Relaxed structures: C2/m Gd3BiO3(100) on Fm-3m LiF(100)

1 cell of Gd3BiO3(100) on 6 of LiF(100), with [010] along [001]; the film is strained by +0.9% and +0.8% in the plane and −0.7% along its normal. The learned potential PET-MAD placed the film on the substrate, for up to three pairs of terminations. DFT then relaxed up to 6 Å on each side of the interface, with the rest of the substrate held and the rest of the film rigid, and the same atoms of each slab alone.

The interface (8 Bi, 54 F, 24 Gd, 54 Li and 24 O atoms), relaxed in r2SCAN+rVV10:
164
Lattice="2.8046 2.8046 0 -8.4139 8.4139 0 0 0 53.76" pbc="T T F"
F -1.398 1.402 7.133
F -4.202 4.207 7.133
F -1.398 4.207 7.133
F -7.007 7.011 7.133
F -4.202 7.011 7.133
F -7.007 9.816 7.133
Li -2.803 2.803 7.215
Li 0.002 2.803 7.215
Li -5.608 5.607 7.215
Li -2.803 5.607 7.215
Li -8.412 8.412 7.215
Li -5.608 8.412 7.215
Li -1.398 1.404 9.149
Li -4.203 4.209 9.149
Li -1.398 4.209 9.149
Li -7.007 7.013 9.149
Li -4.203 7.013 9.149
Li -7.007 9.818 9.149
F -2.802 2.804 9.16
F 0.003 2.804 9.16
F -5.607 5.609 9.16
F -2.802 5.609 9.16
F -8.411 8.413 9.16
F -5.607 8.413 9.16
Li 0 0 11.149
F -1.402 1.402 11.149
F 1.402 1.402 11.149
Li -2.805 2.805 11.149
Li 0 2.805 11.149
F -4.207 4.207 11.149
F -1.402 4.207 11.149
Li -5.609 5.609 11.149
Li -2.805 5.609 11.149
F -7.012 7.012 11.149
F -4.207 7.012 11.149
Li -5.609 8.414 11.149
F 0 0 13.132
Li -1.402 1.402 13.132
Li 1.402 1.402 13.132
F -2.805 2.805 13.132
F 0 2.805 13.132
Li -4.207 4.207 13.132
Li -1.402 4.207 13.132
F -5.609 5.609 13.132
F -2.805 5.609 13.132
Li -7.012 7.012 13.132
Li -4.207 7.012 13.132
F -5.609 8.414 13.132
Li 0 0 15.115
F -1.402 1.402 15.115
F 1.402 1.402 15.115
Li -2.805 2.805 15.115
Li 0 2.805 15.115
F -4.207 4.207 15.115
F -1.402 4.207 15.115
Li -5.609 5.609 15.115
Li -2.805 5.609 15.115
F -7.012 7.012 15.115
F -4.207 7.012 15.115
Li -5.609 8.414 15.115
F 0 0 17.098
Li -1.402 1.402 17.098
Li 1.402 1.402 17.098
F -2.805 2.805 17.098
F 0 2.805 17.098
Li -4.207 4.207 17.098
Li -1.402 4.207 17.098
F -5.609 5.609 17.098
F -2.805 5.609 17.098
Li -7.012 7.012 17.098
Li -4.207 7.012 17.098
F -5.609 8.414 17.098
Li -0.003 0.003 19.065
F -1.428 1.428 19.076
F 1.399 1.405 19.058
Li -2.82 2.82 19.094
Li -0.003 2.808 19.073
F -4.198 4.198 19.13
F -1.424 4.228 19.098
Li -5.582 5.582 19.117
Li -2.809 5.614 19.114
F -6.984 6.984 19.077
F -4.179 6.983 19.125
Li -5.594 8.399 19.077
F -0.008 0.008 20.973
F -0.056 2.861 21.046
Li -1.427 4.232 20.993
Li -7.041 7.041 21.042
F -5.571 8.376 21.022
Li -7.009 9.814 21.013
Li -1.401 1.401 21.074
Li -4.177 6.982 21.108
F -2.815 2.815 21.193
F -5.551 5.551 21.191
Li -4.162 4.162 21.334
F -2.782 5.587 21.267
F 1.399 1.406 22.886
Li 0.105 2.7 22.947
F -7.027 7.027 22.93
F -1.377 1.378 22.974
Li -5.709 8.514 22.966
Li -5.727 5.727 23.07
Li -8.409 8.409 23.155
Li -2.661 2.661 23.435
F -4.076 4.077 23.439
F -4.342 7.147 23.381
Li -2.955 5.76 23.711
F -1.014 3.82 24.075
O -3.125 5.931 25.564
Bi -8.178 8.183 26.041
Gd -0.207 3.014 26.186
Gd -4.739 7.546 26.184
Gd -4.067 4.068 26.392
O -2.394 2.396 26.546
O -5.626 5.628 26.873
O -5.181 7.989 28.307
O -0.001 2.808 28.494
Gd -6.743 9.552 28.659
Gd -2.19 2.193 28.933
Bi -2.596 5.393 29.073
Gd -6.035 6.039 29.107
O -7.819 7.824 29.715
O -2.153 2.153 31.204
Gd -1.074 6.639 31.83
Bi -4.57 7.384 31.804
Gd -7.818 7.828 31.934
O 1.234 1.577 32.289
Gd -0.41 3.24 32.254
O -1.959 4.741 32.661
O -4.361 4.373 33.999
Gd -3.107 8.675 34.396
O -4.75 10.343 34.355
Gd -6.915 9.704 34.718
Bi 1.049 4.529 34.842
Gd -2.441 5.28 34.827
O -4.172 6.962 35.45
O -6.912 9.717 36.956
Gd -0.224 2.984 37.582
Bi -3.72 3.729 37.555
Gd -4.163 6.977 37.686
O -6.329 6.336 38.041
Gd -7.973 7.999 38.006
O 1.697 3.89 38.412
O -0.706 3.522 39.75
Gd -2.257 5.02 40.147
O -3.899 6.688 40.106
Gd -3.26 8.854 40.469
Gd -1.591 1.625 40.578
Bi -6.515 9.287 40.594
O -0.517 6.111 41.202
O -3.256 8.847 42.705
Bi -0.068 2.866 43.266
Gd -5.004 10.597 43.264
Gd -0.46 6.051 43.415
Gd -4.347 7.136 43.76
O -2.67 5.459 43.891
O -5.882 8.671 44.063
O -5.452 11.045 45.444
O -0.267 5.858 45.799
Gd 1.419 4.174 45.928
Gd -2.467 5.253 46.09
Gd -6.398 9.188 46.144
Bi -2.897 8.474 46.541
O 0.465 2.322 46.73

The strained slab of C2/m Gd3BiO3(100) alone (8 Bi, 24 Gd and 24 O atoms), relaxed in r2SCAN+rVV10:
56
Lattice="2.8046 2.8046 0 -8.4139 8.4139 0 0 0 34.56" pbc="T T F"
O -3.115 5.922 6.618
Bi -8.114 8.118 7.01
Gd -0.075 2.882 7.339
Gd -4.687 7.494 7.266
Gd -4.032 4.033 7.431
O -2.325 2.327 7.603
O -5.572 5.575 7.986
O -5.122 7.931 9.392
O 0.064 2.743 9.563
Gd -6.671 9.48 9.732
Gd -2.156 2.159 10.007
Bi -2.54 5.339 10.141
Gd -5.969 5.973 10.192
O -7.763 7.769 10.788
O -2.098 2.098 12.281
Gd -1.019 6.584 12.907
Bi -4.514 7.329 12.88
Gd -7.762 7.773 13.011
Gd -0.354 3.186 13.331
O 1.29 1.522 13.366
O -1.903 4.686 13.737
O -4.305 4.318 15.076
O -4.694 10.288 15.431
Gd -3.052 8.62 15.473
Gd -6.859 9.649 15.794
Bi 1.105 4.474 15.919
Gd -2.386 5.225 15.903
O -4.117 6.907 16.527
O -6.857 9.662 18.032
Bi -3.664 3.674 18.632
Gd -0.168 2.929 18.658
Gd -4.107 6.922 18.762
O -6.274 6.281 19.117
Gd -7.918 7.944 19.082
O 1.752 3.836 19.489
O -0.65 3.468 20.827
Gd -2.202 4.965 21.224
O -3.844 6.633 21.183
Gd -3.204 8.799 21.545
Gd -1.535 1.57 21.655
Bi -6.459 9.233 21.671
O -0.462 6.056 22.278
O -3.2 8.792 23.782
Bi -0.013 2.812 24.343
Gd -4.948 10.543 24.34
Gd -0.404 5.996 24.492
Gd -4.292 7.081 24.836
O -2.615 5.404 24.968
O -5.826 8.616 25.14
O -5.396 10.99 26.52
O -0.211 5.803 26.875
Gd 1.474 4.119 27.004
Gd -2.412 5.198 27.167
Gd -6.343 9.133 27.221
Bi -2.841 8.419 27.618
O 0.521 2.267 27.807
